Relaxed structures: P-3m1 SnS2(0001) on P63mc InN(0001)A

4 cells of SnS2(0001) on 4 of InN(0001)A, with [1-210] along [11-20]; the film is strained by −3.4% and −3.4% in the plane and +3.7% along its normal. The learned potential PET-MAD placed the film on the substrate, for up to three pairs of terminations. DFT then relaxed up to 6 Å on each side of the interface, with the rest of the substrate held and the rest of the film rigid, and the same atoms of each slab alone.

The interface (32 In, 32 N, 32 S and 16 Sn atoms), relaxed in r2SCAN+rVV10:
112
Lattice="7.0808 0 0 -3.5404 6.1322 0 0 0 60.48" pbc="T T F"
N 3.545 2.076 7.932
N -1.799 5.09 7.936
N 1.802 5.083 7.939
In 5.117 0.903 8.55
In 3.544 4.084 8.515
In 1.969 0.907 8.552
In -0.001 4.304 8.551
N 1.759 1.03 10.708
N 5.324 1.029 10.706
N 0 4.071 10.708
N 3.54 4.085 10.736
In 0 2.042 11.405
In 3.541 2.064 11.388
In -1.789 5.098 11.387
In 1.789 5.098 11.386
N 0 2.044 13.554
N 3.54 2.044 13.554
N -1.77 5.11 13.554
N 1.77 5.11 13.554
In 1.77 1.022 14.248
In 5.311 1.022 14.248
In 0 4.088 14.248
In 3.54 4.088 14.248
N 1.77 1.022 16.416
N 5.311 1.022 16.416
N 0 4.088 16.416
N 3.54 4.088 16.416
In 0 2.044 17.11
In 3.54 2.044 17.11
In -1.77 5.11 17.11
In 1.77 5.11 17.11
N 0 2.044 19.277
N 3.54 2.044 19.277
N -1.77 5.11 19.277
N 1.77 5.11 19.277
In 1.77 1.022 19.972
In 5.311 1.022 19.972
In 0 4.088 19.972
In 3.54 4.088 19.972
N 1.77 1.022 22.139
N 5.311 1.022 22.139
N 0 4.088 22.139
N 3.54 4.088 22.139
In 0 2.044 22.833
In 3.54 2.044 22.833
In -1.77 5.11 22.833
In 1.77 5.11 22.833
N 3.541 2.045 24.984
N 0.001 2.06 25.019
N -1.756 5.103 25.019
N 1.757 5.103 25.019
In 1.777 1.026 25.656
In 5.305 1.026 25.654
In 3.541 4.082 25.657
In 0 4.089 25.755
N 1.8 1.04 27.82
N 5.282 1.04 27.817
N 3.541 4.055 27.821
N 0.001 4.089 27.997
In 3.542 2.044 28.503
In 0 1.982 28.571
In -1.824 5.143 28.573
In 1.825 5.144 28.573
N 0.003 0.002 29.808
S -1.746 3.075 31.007
S 1.768 3.074 31.003
S 0.011 6.117 31.006
S 0.01 0.001 31.382
Sn 3.553 2.044 32.593
Sn 0.012 2.111 32.807
Sn -1.699 5.076 32.819
Sn 1.725 5.077 32.808
S 1.817 1.047 34.213
S 5.291 1.041 34.21
S 3.549 4.045 34.213
S 0.026 4.08 34.366
S 0.016 2.044 37.283
S 3.557 2.044 37.283
S -1.754 5.11 37.283
S 1.787 5.11 37.283
Sn 1.787 1.023 38.793
Sn 5.327 1.023 38.793
Sn 0.016 4.089 38.793
Sn 3.557 4.089 38.793
S 0.017 0.001 40.303
S 3.558 0.001 40.303
S -1.753 3.067 40.303
S 1.788 3.067 40.303
S 0.016 2.044 43.432
S 3.557 2.044 43.432
S -1.754 5.11 43.432
S 1.787 5.11 43.432
Sn 1.787 1.023 44.942
Sn 5.327 1.023 44.942
Sn 0.016 4.089 44.942
Sn 3.557 4.089 44.942
S 0.017 0.001 46.452
S 3.558 0.001 46.452
S -1.753 3.067 46.452
S 1.788 3.067 46.452
S 0.018 2.049 49.523
S 3.559 2.049 49.523
S -1.752 5.115 49.523
S 1.789 5.115 49.523
Sn 1.79 1.03 51.03
Sn 5.33 1.03 51.03
Sn 0.02 4.096 51.03
Sn 3.56 4.096 51.03
S 0.021 0.007 52.539
S 3.561 0.007 52.539
S -1.749 3.074 52.539
S 1.791 3.074 52.539

The strained slab of P-3m1 SnS2(0001) alone (32 S and 16 Sn atoms), relaxed in r2SCAN+rVV10:
48
Lattice="7.0808 0 0 -3.5404 6.1322 0 0 0 34.56" pbc="T T F"
S 0.017 0 6.593
S 3.557 0.001 6.594
S -1.754 3.067 6.594
S 1.787 3.068 6.593
Sn 0.016 2.047 8.101
Sn 3.557 2.047 8.102
Sn -1.754 5.113 8.101
Sn 1.787 5.113 8.101
S 1.783 1.025 9.611
S 5.325 1.024 9.61
S 0.014 4.091 9.61
S 3.554 4.09 9.611
S 0.013 2.056 12.71
S 3.553 2.056 12.71
S -1.757 5.122 12.71
S 1.783 5.122 12.71
Sn 1.783 1.034 14.221
Sn 5.324 1.034 14.221
Sn 0.013 4.101 14.221
Sn 3.553 4.101 14.221
S 0.014 0.012 15.731
S 3.554 0.012 15.731
S -1.756 3.079 15.731
S 1.784 3.079 15.731
S 0.013 2.056 18.859
S 3.553 2.056 18.859
S -1.757 5.122 18.859
S 1.783 5.122 18.859
Sn 1.783 1.034 20.37
Sn 5.324 1.034 20.37
Sn 0.013 4.101 20.37
Sn 3.553 4.101 20.37
S 0.014 0.012 21.88
S 3.554 0.012 21.88
S -1.756 3.079 21.88
S 1.784 3.079 21.88
S 0.015 2.06 24.95
S 3.555 2.06 24.95
S -1.755 5.126 24.95
S 1.785 5.126 24.95
Sn 1.787 1.041 26.458
Sn 5.327 1.041 26.458
Sn 0.016 4.107 26.458
Sn 3.557 4.107 26.458
S 0.018 0.019 27.966
S 3.558 0.019 27.966
S -1.753 3.085 27.966
S 1.788 3.085 27.966

The interface (32 In, 32 N, 32 S and 16 Sn atoms), relaxed in r2SCAN+rVV10:
112
Lattice="7.0808 0 0 -3.5404 6.1322 0 0 0 60.48" pbc="T T F"
In 5.3 1.017 6.914
N 5.31 1.019 9.105
N 1.77 1.018 9.319
N -0.001 4.084 9.314
N 3.542 4.084 9.319
In -1.77 5.106 9.727
In 0.01 2.048 9.781
In 3.529 2.047 9.785
In 1.77 5.094 9.783
N -0.009 2.038 11.982
N 3.55 2.038 11.985
N -1.771 5.11 11.968
N 1.77 5.12 11.984
In 1.77 1.017 12.602
In 5.311 1.021 12.633
In -0.004 4.089 12.602
In 3.545 4.089 12.602
N 1.77 1.022 14.791
N 5.311 1.022 14.791
N 0 4.088 14.791
N 3.54 4.088 14.791
In 0 2.044 15.485
In 3.54 2.044 15.485
In -1.77 5.11 15.485
In 1.77 5.11 15.485
N 0 2.044 17.652
N 3.54 2.044 17.652
N -1.77 5.11 17.652
N 1.77 5.11 17.652
In 1.77 1.022 18.346
In 5.311 1.022 18.346
In 0 4.088 18.346
In 3.54 4.088 18.346
N 1.77 1.022 20.514
N 5.311 1.022 20.514
N 0 4.088 20.514
N 3.54 4.088 20.514
In 0 2.044 21.208
In 3.54 2.044 21.208
In -1.77 5.11 21.208
In 1.77 5.11 21.208
N 0 2.044 23.375
N 3.54 2.044 23.375
N -1.77 5.11 23.375
N 1.77 5.11 23.375
In 1.77 1.022 24.069
In 5.311 1.022 24.069
In 0 4.088 24.069
In 3.54 4.088 24.069
N 1.77 1.032 26.242
N 5.311 1.024 26.21
N 0.006 4.087 26.242
N 3.534 4.086 26.242
In -0.027 2.031 26.95
In -1.77 5.113 26.853
In 1.77 5.143 26.949
In 3.567 2.031 26.95
N 0.011 2.056 29.094
N 3.529 2.054 29.094
N -1.77 5.114 29.09
N 1.771 5.101 29.093
In 1.77 1.05 29.559
In 0.021 4.082 29.559
In 3.52 4.08 29.558
S 1.771 1.023 32.324
S 5.313 1.042 32.271
S -0.016 4.119 32.323
S 3.559 4.12 32.323
Sn -0.028 2.05 33.826
Sn 3.567 2.051 33.826
Sn 1.77 5.164 33.826
Sn -1.771 5.133 33.917
S 1.766 3.09 35.29
S -0.014 0.03 35.363
S 3.55 0.029 35.364
S -1.772 3.077 35.364
S 1.775 1.049 38.464
S 5.316 1.049 38.464
S 0.005 4.115 38.464
S 3.546 4.115 38.464
Sn 0.006 2.071 39.974
Sn 3.546 2.071 39.974
Sn -1.764 5.138 39.974
Sn 1.776 5.138 39.974
S 0.006 0.026 41.484
S 3.547 0.026 41.484
S -1.764 3.093 41.484
S 1.776 3.093 41.484
S 1.775 1.049 44.613
S 5.316 1.049 44.613
S 0.005 4.115 44.613
S 3.546 4.115 44.613
Sn 0.006 2.071 46.123
Sn 3.546 2.071 46.123
Sn -1.764 5.138 46.123
Sn 1.776 5.138 46.123
S 0.006 0.026 47.633
S 3.547 0.026 47.633
S -1.764 3.093 47.633
S 1.776 3.093 47.633
S 1.78 1.049 50.704
S 5.321 1.049 50.704
S 0.01 4.115 50.704
S 3.551 4.115 50.704
Sn 0.013 2.072 52.212
Sn 3.554 2.072 52.212
Sn -1.757 5.138 52.212
Sn 1.784 5.138 52.212
S 0.014 0.027 53.72
S 3.554 0.027 53.72
S -1.756 3.093 53.72
S 1.784 3.093 53.72
